Relaxed crystal structures

NaNi4H7 (I4/mmm), relaxed in r2SCAN:
{"group": "I4/mmm", "cell": {"a": 3.541, "c": 13.712}, "sites": [["Na", "2a", 0, 0, 0], ["Ni", "4d", 0, 0.5, 0.25], ["Ni", "4e", 0, 0, 0.3828], ["H", "2b", 0, 0, 0.5], ["H", "4e", 0, 0, 0.2592], ["H", "8g", 0, 0.5, 0.1268]]}

Zr3Ni4Ge2As2 (Immm), no spin, relaxed in r2SCAN:
{"group": "Immm", "cell": {"a": 12.925, "b": 6.526, "c": 3.902}, "sites": [["Zr", "2d", 0.5, 0, 0.5], ["Zr", "4e", 0.1276, 0, 0], ["Ni", "8n", 0.325, 0.1977, 0], ["As", "4f", 0.2148, 0.5, 0], ["Ge", "4h", 0, 0.1978, 0.5]]}

Zr3Ni4As4 (Pm), relaxed in PBEsol:
{"group": "Pm", "cell": {"a": 6.374, "b": 3.786, "c": 7.184, "beta": 90.5}, "sites": [["Zr", "1a", 0, 0, 0], ["Zr", "1a", 0.4906, 0, 0.8622], ["Zr", "1b", 0.5386, 0.5, 0.4866], ["Ni", "1a", 0.3997, 0, 0.2373], ["Ni", "1a", 0.875, 0, 0.62], ["Ni", "1b", 0.1653, 0.5, 0.7333], ["Ni", "1b", 0.6593, 0.5, 0.1182], ["As", "1a", 0.2385, 0, 0.544], ["As", "1a", 0.7815, 0, 0.3034], ["As", "1b", 0.2818, 0.5, 0.0747], ["As", "1b", 0.7887, 0.5, 0.7992]]}

Hf4NiIr (I422), relaxed in r2SCAN:
{"group": "I422", "cell": {"a": 6.411, "c": 5.453}, "sites": [["Hf", "8j", 0.3312, 0.8312, 0.25], ["Ni", "2a", 0, 0, 0], ["Ir", "2b", 0, 0, 0.5]]}

Hf4NiIr (F-43m), relaxed in r2SCAN:
{"group": "F-43m", "cell": {"a": 12.107}, "sites": [["Hf", "24f", 0.1962, 0, 0], ["Hf", "24g", 0.5637, 0.25, 0.25], ["Hf", "16e", 0.3585, 0.3585, 0.3585], ["Ni", "16e", 0.1449, 0.1449, 0.1449], ["Ir", "16e", 0.5836, 0.5836, 0.5836]]}

LiMgNi2Ga2 (P-3m1), relaxed in r2SCAN:
{"group": "P-3m1", "cell": {"a": 4.196, "c": 5.04}, "sites": [["Li", "1a", 0, 0, 0], ["Mg", "1b", 0, 0, 0.5], ["Ni", "2d", "1/3", "2/3", 0.3218], ["Ga", "2d", "1/3", "2/3", 0.8215]]}

LiMgNiZnGa2 (P3m1), relaxed in r2SCAN:
{"group": "P3m1", "cell": {"a": 4.242, "c": 5.721}, "sites": [["Li", "1a", 0, 0, 0], ["Mg", "1a", 0, 0, 0.4804], ["Ni", "1b", "1/3", "2/3", 0.2328], ["Ga", "1b", "1/3", "2/3", 0.8003], ["Zn", "1c", "2/3", "1/3", 0.7327], ["Ga", "1c", "2/3", "1/3", 0.2262]]}
